Relaxed surfaces of IrLi2O3 (C2/c)

Miller indices refer to the conventional cell with roughly a = 5.9 Å, b = 8.2 Å, c = 9.3 Å, beta = 106.7°. A slab's termination, or an adsorbate's site, needn't be the most stable one. Unless it was free, the lattice is the bulk crystal's, which may come from another functional.

A (101) slab (16 Ir, 32 Li and 48 O atoms), relaxed in r2SCAN:
96
Lattice="8.0888 0 0 0 12.2648 0 0 0 20.9337" pbc="T T F"
O 5.129 2.911 7.028
O 7.005 9.043 7.028
Li 5.151 0.827 7.197
Li 1.184 0.894 7.214
O 3.166 1.084 7.184
Li 7.166 2.989 7.157
O 6.864 4.974 7.16
Li 0.836 5.157 7.225
Li 2.86 7.026 7.214
Li 6.982 6.959 7.197
O 0.878 7.216 7.184
Li 4.967 9.122 7.157
O 5.269 11.107 7.16
Li 3.208 11.289 7.225
Ir 3.164 3.016 7.275
Ir 4.929 4.87 7.274
O 2.887 5.032 7.311
Ir 0.881 9.148 7.275
Ir 7.204 11.002 7.274
O 1.157 11.165 7.311
O 7.218 0.763 7.353
O 1.135 2.927 7.359
O 4.916 6.896 7.353
O 2.909 9.06 7.359
Li 3.117 0.886 9.212
O 2.826 3.095 9.242
Li 6.975 5.044 9.223
O 4.886 5.213 9.247
Li 0.927 7.019 9.212
O 1.219 9.228 9.242
Li 5.158 11.177 9.223
O 7.247 11.345 9.247
Li 2.805 5.145 9.275
Li 1.239 11.277 9.275
O 1.114 0.946 9.396
Ir 7.191 1.056 9.387
Ir 0.866 2.945 9.395
O 6.939 3.039 9.435
O 2.93 7.079 9.396
Ir 4.942 7.188 9.387
Ir 3.178 9.078 9.395
O 5.195 9.171 9.435
O 5.196 0.929 9.477
Li 4.987 2.993 9.476
O 0.843 4.942 9.472
O 6.937 7.061 9.477
Li 7.146 9.125 9.476
O 3.201 11.074 9.472
Ir 4.942 0.955 11.547
O 2.93 1.065 11.538
O 6.937 1.082 11.457
O 0.843 3.202 11.462
O 6.939 5.104 11.499
Ir 0.866 5.198 11.538
Li 4.987 5.151 11.458
Ir 7.191 7.087 11.547
O 1.114 7.197 11.538
O 5.196 7.215 11.457
O 3.201 9.334 11.462
O 5.195 11.237 11.499
Ir 3.178 11.33 11.538
Li 7.146 11.283 11.458
Li 0.927 1.125 11.722
O 4.886 2.93 11.686
Li 2.805 2.998 11.659
Li 6.975 3.099 11.711
O 2.826 5.048 11.691
Li 3.117 7.257 11.722
Li 1.239 9.131 11.659
O 7.247 9.063 11.686
Li 5.158 9.231 11.711
O 1.219 11.18 11.691
O 4.916 1.247 13.581
O 2.887 3.111 13.623
O 1.135 5.216 13.575
O 7.218 7.38 13.581
O 1.157 9.243 13.623
O 2.909 11.349 13.575
Li 2.86 1.117 13.72
Li 6.982 1.184 13.737
Li 0.836 2.987 13.709
Ir 4.929 3.273 13.659
Ir 3.164 5.128 13.659
Li 1.184 7.25 13.72
Li 5.151 7.317 13.737
Li 3.208 9.119 13.709
Ir 7.204 9.406 13.659
Ir 0.881 11.26 13.659
O 0.878 0.927 13.75
O 6.864 3.169 13.774
Li 7.166 5.154 13.777
O 3.166 7.06 13.75
O 5.269 9.301 13.774
Li 4.967 11.286 13.777
O 5.129 5.233 13.905
O 7.005 11.365 13.905

A (101) slab with CO added as an adsorbate (1 C, 16 Ir, 32 Li and 49 O atoms), relaxed in r2SCAN with the first 48 atoms held:
98
Lattice="8.0888 0 0 0 12.2648 0 0 0 20.9337" pbc="T T F"
O 5.129 2.911 5.778
O 7.005 9.043 5.778
Li 5.151 0.827 5.947
O 3.166 1.084 5.934
Li 7.166 2.989 5.907
O 6.864 4.974 5.91
Li 6.982 6.959 5.947
O 0.878 7.216 5.934
Li 4.967 9.122 5.907
O 5.269 11.107 5.91
Li 1.184 0.894 5.964
Ir 3.164 3.016 6.025
Ir 4.929 4.87 6.024
Li 0.836 5.157 5.975
Li 2.86 7.026 5.964
Ir 0.881 9.148 6.025
Ir 7.204 11.002 6.024
Li 3.208 11.289 5.975
O 7.218 0.763 6.103
O 1.135 2.927 6.109
O 2.887 5.032 6.061
O 4.916 6.896 6.103
O 2.909 9.06 6.109
O 1.157 11.165 6.061
Li 3.117 0.886 7.962
O 2.826 3.095 7.992
Li 6.975 5.044 7.973
Li 2.805 5.145 8.025
O 4.886 5.213 7.997
Li 0.927 7.019 7.962
O 1.219 9.228 7.992
Li 5.158 11.177 7.973
Li 1.239 11.277 8.025
O 7.247 11.345 7.997
O 1.114 0.946 8.146
Ir 7.191 1.056 8.137
Ir 0.866 2.945 8.145
O 2.93 7.079 8.146
Ir 4.942 7.188 8.137
Ir 3.178 9.078 8.145
O 5.196 0.929 8.227
Li 4.987 2.993 8.226
O 6.939 3.039 8.185
O 0.843 4.942 8.222
O 6.937 7.061 8.227
Li 7.146 9.125 8.226
O 5.195 9.171 8.185
O 3.201 11.074 8.222
O 6.934 1.084 10.202
O 0.847 3.197 10.214
Li 4.999 5.143 10.203
O 5.201 7.196 10.204
O 3.204 9.329 10.206
O 5.18 11.233 10.213
Ir 4.942 0.949 10.29
O 2.929 1.056 10.288
O 6.944 5.097 10.256
Ir 0.866 5.192 10.287
Ir 7.196 7.093 10.302
O 1.117 7.194 10.287
Li 7.111 11.222 10.291
Ir 3.18 11.319 10.282
Li 0.932 1.101 10.435
O 4.887 2.925 10.436
Li 2.81 2.989 10.403
Li 6.976 3.096 10.447
O 2.828 5.039 10.433
Li 3.113 7.254 10.437
Li 1.191 9.133 10.38
O 7.231 9.108 10.446
Li 5.206 9.221 10.429
O 1.226 11.159 10.436
O 4.937 1.226 12.325
O 1.149 5.188 12.323
O 7.249 7.307 12.346
O 2.954 11.339 12.326
Li 6.992 1.149 12.436
Li 0.852 2.995 12.444
O 2.905 3.084 12.369
Ir 4.95 3.25 12.41
Ir 3.18 5.098 12.397
Li 1.237 7.208 12.421
Li 5.136 7.274 12.381
Li 3.258 9.055 12.438
O 1.208 9.215 12.367
O 5.278 9.231 12.419
Ir 0.94 11.244 12.404
Li 5.024 11.21 12.435
O 7.039 11.324 12.377
O 0.913 0.89 12.508
Li 2.904 1.104 12.477
O 6.881 3.145 12.529
Li 7.174 5.135 12.523
O 3.179 7.033 12.464
Ir 7.252 9.303 12.549
O 5.14 5.214 12.649
C 7.24 9.308 14.373
O 7.211 9.281 15.519

A (101) slab with CO added as an adsorbate (1 C, 16 Ir, 32 Li and 49 O atoms), relaxed in r2SCAN with the first 48 atoms held:
98
Lattice="8.0888 0 0 0 12.2648 0 0 0 20.9337" pbc="T T F"
O 5.129 2.911 5.778
O 7.005 9.043 5.778
Li 5.151 0.827 5.947
O 3.166 1.084 5.934
Li 7.166 2.989 5.907
O 6.864 4.974 5.91
Li 6.982 6.959 5.947
O 0.878 7.216 5.934
Li 4.967 9.122 5.907
O 5.269 11.107 5.91
Li 1.184 0.894 5.964
Ir 3.164 3.016 6.025
Ir 4.929 4.87 6.024
Li 0.836 5.157 5.975
Li 2.86 7.026 5.964
Ir 0.881 9.148 6.025
Ir 7.204 11.002 6.024
Li 3.208 11.289 5.975
O 7.218 0.763 6.103
O 1.135 2.927 6.109
O 2.887 5.032 6.061
O 4.916 6.896 6.103
O 2.909 9.06 6.109
O 1.157 11.165 6.061
Li 3.117 0.886 7.962
O 2.826 3.095 7.992
Li 6.975 5.044 7.973
Li 2.805 5.145 8.025
O 4.886 5.213 7.997
Li 0.927 7.019 7.962
O 1.219 9.228 7.992
Li 5.158 11.177 7.973
Li 1.239 11.277 8.025
O 7.247 11.345 7.997
O 1.114 0.946 8.146
Ir 7.191 1.056 8.137
Ir 0.866 2.945 8.145
O 2.93 7.079 8.146
Ir 4.942 7.188 8.137
Ir 3.178 9.078 8.145
O 5.196 0.929 8.227
Li 4.987 2.993 8.226
O 6.939 3.039 8.185
O 0.843 4.942 8.222
O 6.937 7.061 8.227
Li 7.146 9.125 8.226
O 5.195 9.171 8.185
O 3.201 11.074 8.222
O 6.933 1.081 10.203
O 0.843 3.197 10.214
Li 4.993 5.151 10.187
O 5.204 7.232 10.224
O 7.261 9.089 10.191
O 3.217 9.329 10.227
Li 5.285 9.253 10.156
Ir 4.948 0.939 10.295
O 2.934 1.056 10.301
O 6.937 5.102 10.325
Ir 0.859 5.196 10.29
Ir 7.206 7.115 10.285
O 1.127 7.191 10.285
Li 1.149 9.146 10.311
Li 7.127 11.149 10.305
O 5.177 11.21 10.259
Ir 3.175 11.319 10.301
Li 0.926 1.095 10.445
O 4.882 2.919 10.437
Li 2.804 2.991 10.403
Li 6.973 3.1 10.449
O 2.828 5.046 10.435
Li 3.11 7.28 10.457
O 1.217 11.189 10.466
O 4.924 1.227 12.334
O 1.136 5.207 12.325
O 7.175 7.379 12.331
O 1.147 9.21 12.324
Li 7.022 1.166 12.438
O 2.89 3.096 12.374
Ir 4.935 3.252 12.413
Ir 3.161 5.107 12.404
Li 1.202 7.199 12.43
Li 5.133 7.157 12.411
Ir 0.907 11.262 12.433
O 2.949 11.318 12.352
O 7.004 11.329 12.43
O 0.906 0.92 12.505
Li 2.859 1.121 12.471
Li 0.845 2.981 12.458
O 6.864 3.141 12.527
Li 7.161 5.115 12.495
O 3.177 7.06 12.47
Li 3.073 9.076 12.53
Ir 7.301 9.339 12.59
Li 4.971 11.518 12.59
O 5.127 5.207 12.664
O 5.296 9.282 13.23
C 6.234 9.327 14.209
O 6.161 9.363 15.392

A (101) slab with CO added as an adsorbate (1 C, 16 Ir, 32 Li and 49 O atoms), relaxed in r2SCAN with the first 48 atoms held:
98
Lattice="8.0888 0 0 0 12.2648 0 0 0 20.9337" pbc="T T F"
O 5.129 2.911 5.778
O 7.005 9.043 5.778
Li 5.151 0.827 5.947
O 3.166 1.084 5.934
Li 7.166 2.989 5.907
O 6.864 4.974 5.91
Li 6.982 6.959 5.947
O 0.878 7.216 5.934
Li 4.967 9.122 5.907
O 5.269 11.107 5.91
Li 1.184 0.894 5.964
Ir 3.164 3.016 6.025
Ir 4.929 4.87 6.024
Li 0.836 5.157 5.975
Li 2.86 7.026 5.964
Ir 0.881 9.148 6.025
Ir 7.204 11.002 6.024
Li 3.208 11.289 5.975
O 7.218 0.763 6.103
O 1.135 2.927 6.109
O 2.887 5.032 6.061
O 4.916 6.896 6.103
O 2.909 9.06 6.109
O 1.157 11.165 6.061
Li 3.117 0.886 7.962
O 2.826 3.095 7.992
Li 6.975 5.044 7.973
Li 2.805 5.145 8.025
O 4.886 5.213 7.997
Li 0.927 7.019 7.962
O 1.219 9.228 7.992
Li 5.158 11.177 7.973
Li 1.239 11.277 8.025
O 7.247 11.345 7.997
O 1.114 0.946 8.146
Ir 7.191 1.056 8.137
Ir 0.866 2.945 8.145
O 2.93 7.079 8.146
Ir 4.942 7.188 8.137
Ir 3.178 9.078 8.145
O 5.196 0.929 8.227
Li 4.987 2.993 8.226
O 6.939 3.039 8.185
O 0.843 4.942 8.222
O 6.937 7.061 8.227
Li 7.146 9.125 8.226
O 5.195 9.171 8.185
O 3.201 11.074 8.222
Li 4.974 5.073 10.132
O 6.877 5.102 10.103
O 6.953 1.076 10.223
Li 6.918 3.124 10.242
O 0.798 3.203 10.2
O 5.172 7.215 10.193
O 3.202 9.333 10.21
O 5.213 11.23 10.237
Li 7.188 11.252 10.153
Ir 4.959 0.944 10.299
O 2.94 1.06 10.313
Ir 0.789 5.193 10.273
Ir 7.154 7.077 10.29
O 1.076 7.185 10.288
Ir 3.191 11.327 10.295
Li 2.818 3.017 10.422
Li 1.244 9.13 10.389
O 7.237 9.058 10.441
O 4.928 2.934 10.463
O 2.725 5.042 10.516
Li 3.122 7.138 10.464
Li 5.159 9.225 10.471
O 1.232 11.191 10.484
Li 0.908 1.241 10.654
O 5.024 1.113 12.329
O 3.191 3.014 12.332
O 0.619 5.234 12.303
O 7.224 7.429 12.318
O 2.942 11.328 12.333
Ir 3.488 4.99 12.42
O 3.245 6.949 12.427
Li 1.234 7.321 12.367
Li 3.283 9.057 12.423
O 1.197 9.22 12.36
Ir 7.231 9.4 12.414
Li 2.925 1.073 12.45
Ir 5.165 3.12 12.529
Li 5.22 7.271 12.514
O 5.289 9.305 12.511
Ir 0.927 11.22 12.462
O 0.919 0.902 12.646
Li 6.983 0.984 12.56
Li 4.988 11.257 12.563
O 7.07 11.324 12.836
O 5.393 5.158 12.901
C 1.598 4.785 13.058
O 6.804 2.871 13.359
Li 7.146 4.825 13.39
Li 0.6 2.455 13.627
O 1.313 4.255 14.135

A (101) slab with CO added as an adsorbate (1 C, 16 Ir, 32 Li and 49 O atoms), relaxed in r2SCAN with the first 48 atoms held:
98
Lattice="8.0888 0 0 0 12.2648 0 0 0 20.9337" pbc="T T F"
O 5.129 2.911 5.778
O 7.005 9.043 5.778
Li 5.151 0.827 5.947
O 3.166 1.084 5.934
Li 7.166 2.989 5.907
O 6.864 4.974 5.91
Li 6.982 6.959 5.947
O 0.878 7.216 5.934
Li 4.967 9.122 5.907
O 5.269 11.107 5.91
Li 1.184 0.894 5.964
Ir 3.164 3.016 6.025
Ir 4.929 4.87 6.024
Li 0.836 5.157 5.975
Li 2.86 7.026 5.964
Ir 0.881 9.148 6.025
Ir 7.204 11.002 6.024
Li 3.208 11.289 5.975
O 7.218 0.763 6.103
O 1.135 2.927 6.109
O 2.887 5.032 6.061
O 4.916 6.896 6.103
O 2.909 9.06 6.109
O 1.157 11.165 6.061
Li 3.117 0.886 7.962
O 2.826 3.095 7.992
Li 6.975 5.044 7.973
Li 2.805 5.145 8.025
O 4.886 5.213 7.997
Li 0.927 7.019 7.962
O 1.219 9.228 7.992
Li 5.158 11.177 7.973
Li 1.239 11.277 8.025
O 7.247 11.345 7.997
O 1.114 0.946 8.146
Ir 7.191 1.056 8.137
Ir 0.866 2.945 8.145
O 2.93 7.079 8.146
Ir 4.942 7.188 8.137
Ir 3.178 9.078 8.145
O 5.196 0.929 8.227
Li 4.987 2.993 8.226
O 6.939 3.039 8.185
O 0.843 4.942 8.222
O 6.937 7.061 8.227
Li 7.146 9.125 8.226
O 5.195 9.171 8.185
O 3.201 11.074 8.222
O 6.942 1.076 10.2
O 0.847 3.198 10.207
Li 4.992 5.152 10.241
O 5.199 7.199 10.202
O 3.163 9.323 10.232
Ir 4.963 0.919 10.289
Li 0.969 1.035 10.344
O 2.969 1.042 10.251
O 6.943 5.089 10.25
Ir 0.87 5.19 10.293
Ir 7.2 7.066 10.306
O 1.11 7.205 10.342
Li 1.162 9.193 10.251
O 5.224 11.198 10.267
Ir 3.192 11.306 10.294
Li 7.201 11.296 10.324
O 4.893 2.898 10.431
Li 2.815 2.979 10.389
O 2.83 5.031 10.444
Li 5.169 9.198 10.441
O 1.207 11.258 10.433
Li 6.978 3.083 10.454
Li 3.075 7.245 10.506
O 7.281 9.032 10.477
O 0.889 0.834 12.279
O 4.931 1.183 12.324
O 1.133 5.11 12.328
O 7.229 7.261 12.318
O 2.995 11.216 12.322
Li 2.875 1.092 12.393
Li 7.021 1.124 12.445
Li 0.823 3.018 12.38
O 2.895 3.05 12.358
Ir 4.942 3.211 12.407
Ir 3.165 5.065 12.41
O 6.872 3.119 12.518
O 3.146 7.004 12.498
Li 5.209 7.203 12.477
O 5.259 9.181 12.507
Ir 7.203 9.366 12.494
Ir 1.019 11.19 12.509
Li 5.027 11.234 12.534
Li 7.147 5.141 12.558
O 5.13 5.179 12.621
Li 3.418 8.951 12.577
O 7.096 11.295 12.636
Li 1.08 6.979 12.756
C 0.567 9.095 13.882
O 1.171 10.248 14.216
O 0.886 8.032 14.393

A (101) slab (16 Ir, 32 Li and 48 O atoms), relaxed in HSE06+D4 with the first 48 atoms held:
96
Lattice="8.0888 0 0 0 12.2648 0 0 0 20.9337" pbc="T T F"
O 5.129 2.911 5.778
O 7.005 9.043 5.778
Li 5.151 0.827 5.947
O 3.166 1.084 5.934
Li 7.166 2.989 5.907
O 6.864 4.974 5.91
Li 6.982 6.959 5.947
O 0.878 7.216 5.934
Li 4.967 9.122 5.907
O 5.269 11.107 5.91
Li 1.184 0.894 5.964
Ir 3.164 3.016 6.025
Ir 4.929 4.87 6.024
Li 0.836 5.157 5.975
Li 2.86 7.026 5.964
Ir 0.881 9.148 6.025
Ir 7.204 11.002 6.024
Li 3.208 11.289 5.975
O 7.218 0.763 6.103
O 1.135 2.927 6.109
O 2.887 5.032 6.061
O 4.916 6.896 6.103
O 2.909 9.06 6.109
O 1.157 11.165 6.061
Li 3.117 0.886 7.962
O 2.826 3.095 7.992
Li 6.975 5.044 7.973
Li 2.805 5.145 8.025
O 4.886 5.213 7.997
Li 0.927 7.019 7.962
O 1.219 9.228 7.992
Li 5.158 11.177 7.973
Li 1.239 11.277 8.025
O 7.247 11.345 7.997
O 1.114 0.946 8.146
Ir 7.191 1.056 8.137
Ir 0.866 2.945 8.145
O 2.93 7.079 8.146
Ir 4.942 7.188 8.137
Ir 3.178 9.078 8.145
O 5.196 0.929 8.227
Li 4.987 2.993 8.226
O 6.939 3.039 8.185
O 0.843 4.942 8.222
O 6.937 7.061 8.227
Li 7.146 9.125 8.226
O 5.195 9.171 8.185
O 3.201 11.074 8.222
O 2.947 1.041 10.238
O 6.92 1.066 10.185
O 0.849 3.206 10.193
Li 4.999 5.144 10.173
O 6.944 5.092 10.228
O 1.098 7.174 10.238
O 5.213 7.199 10.185
O 3.196 9.338 10.193
O 5.189 11.225 10.228
Li 7.134 11.276 10.173
Ir 4.933 0.924 10.269
Ir 0.851 5.195 10.264
Ir 7.2 7.056 10.269
Ir 3.193 11.327 10.264
Li 0.937 1.089 10.421
O 4.883 2.908 10.396
Li 2.807 2.987 10.363
Li 6.977 3.072 10.424
O 2.82 5.032 10.4
Li 3.108 7.222 10.421
O 7.25 9.04 10.396
Li 1.238 9.12 10.363
Li 5.156 9.204 10.424
O 1.225 11.165 10.4
O 4.901 1.224 12.284
O 2.885 3.083 12.333
Ir 4.909 3.235 12.34
Ir 3.157 5.083 12.336
O 1.141 5.195 12.281
O 7.232 7.356 12.284
O 1.159 9.216 12.333
Ir 7.224 9.368 12.34
Ir 0.887 11.215 12.336
O 2.903 11.328 12.281
O 0.885 0.884 12.393
Li 2.85 1.075 12.413
Li 6.992 1.159 12.387
Li 0.818 2.915 12.359
O 6.841 3.127 12.443
O 3.16 7.017 12.393
Li 1.194 7.207 12.413
Li 5.142 7.291 12.387
Li 3.227 9.047 12.359
O 5.292 9.259 12.443
Li 7.159 5.077 12.466
Li 4.974 11.21 12.466
O 5.107 5.185 12.584
O 7.026 11.317 12.584

A (101) slab with CO added as an adsorbate (1 C, 16 Ir, 32 Li and 49 O atoms), relaxed in HSE06+D4 with the first 48 atoms held:
98
Lattice="8.0888 0 0 0 12.2648 0 0 0 20.9337" pbc="T T F"
O 5.129 2.911 5.778
O 7.005 9.043 5.778
Li 5.151 0.827 5.947
O 3.166 1.084 5.934
Li 7.166 2.989 5.907
O 6.864 4.974 5.91
Li 6.982 6.959 5.947
O 0.878 7.216 5.934
Li 4.967 9.122 5.907
O 5.269 11.107 5.91
Li 1.184 0.894 5.964
Ir 3.164 3.016 6.025
Ir 4.929 4.87 6.024
Li 0.836 5.157 5.975
Li 2.86 7.026 5.964
Ir 0.881 9.148 6.025
Ir 7.204 11.002 6.024
Li 3.208 11.289 5.975
O 7.218 0.763 6.103
O 1.135 2.927 6.109
O 2.887 5.032 6.061
O 4.916 6.896 6.103
O 2.909 9.06 6.109
O 1.157 11.165 6.061
Li 3.117 0.886 7.962
O 2.826 3.095 7.992
Li 6.975 5.044 7.973
Li 2.805 5.145 8.025
O 4.886 5.213 7.997
Li 0.927 7.019 7.962
O 1.219 9.228 7.992
Li 5.158 11.177 7.973
Li 1.239 11.277 8.025
O 7.247 11.345 7.997
O 1.114 0.946 8.146
Ir 7.191 1.056 8.137
Ir 0.866 2.945 8.145
O 2.93 7.079 8.146
Ir 4.942 7.188 8.137
Ir 3.178 9.078 8.145
O 5.196 0.929 8.227
Li 4.987 2.993 8.226
O 6.939 3.039 8.185
O 0.843 4.942 8.222
O 6.937 7.061 8.227
Li 7.146 9.125 8.226
O 5.195 9.171 8.185
O 3.201 11.074 8.222
Li 5.006 5.134 10.149
O 2.946 1.033 10.239
O 6.917 1.073 10.18
O 0.852 3.2 10.195
O 6.949 5.092 10.239
O 1.104 7.17 10.24
O 5.217 7.182 10.182
O 3.198 9.334 10.188
O 5.173 11.22 10.197
Li 7.1 11.202 10.229
Ir 4.935 0.919 10.262
Ir 0.853 5.19 10.263
Ir 7.207 7.066 10.27
Li 1.193 9.119 10.323
Ir 3.193 11.318 10.258
Li 0.939 1.069 10.399
O 4.885 2.904 10.396
Li 2.813 2.98 10.357
Li 6.978 3.073 10.413
O 2.825 5.022 10.393
Li 3.108 7.218 10.396
O 7.235 9.072 10.393
Li 5.206 9.191 10.395
O 1.225 11.148 10.396
Li 6.997 1.137 12.332
O 4.922 1.21 12.279
Li 0.832 2.958 12.345
O 2.902 3.061 12.333
Ir 4.928 3.218 12.34
Ir 3.174 5.059 12.327
O 1.156 5.168 12.28
Li 5.131 7.251 12.311
O 7.261 7.289 12.3
Li 3.271 8.997 12.337
O 1.212 9.192 12.307
Ir 0.935 11.192 12.331
O 2.939 11.32 12.287
O 7.055 11.283 12.293
O 0.92 0.836 12.405
Li 2.894 1.063 12.421
O 6.86 3.111 12.442
O 3.173 6.994 12.368
Li 1.243 7.17 12.37
O 5.301 9.197 12.37
Li 5.025 11.14 12.367
Li 7.159 5.075 12.456
Ir 7.27 9.281 12.465
O 5.117 5.169 12.592
C 7.256 9.289 14.297
O 7.223 9.261 15.434
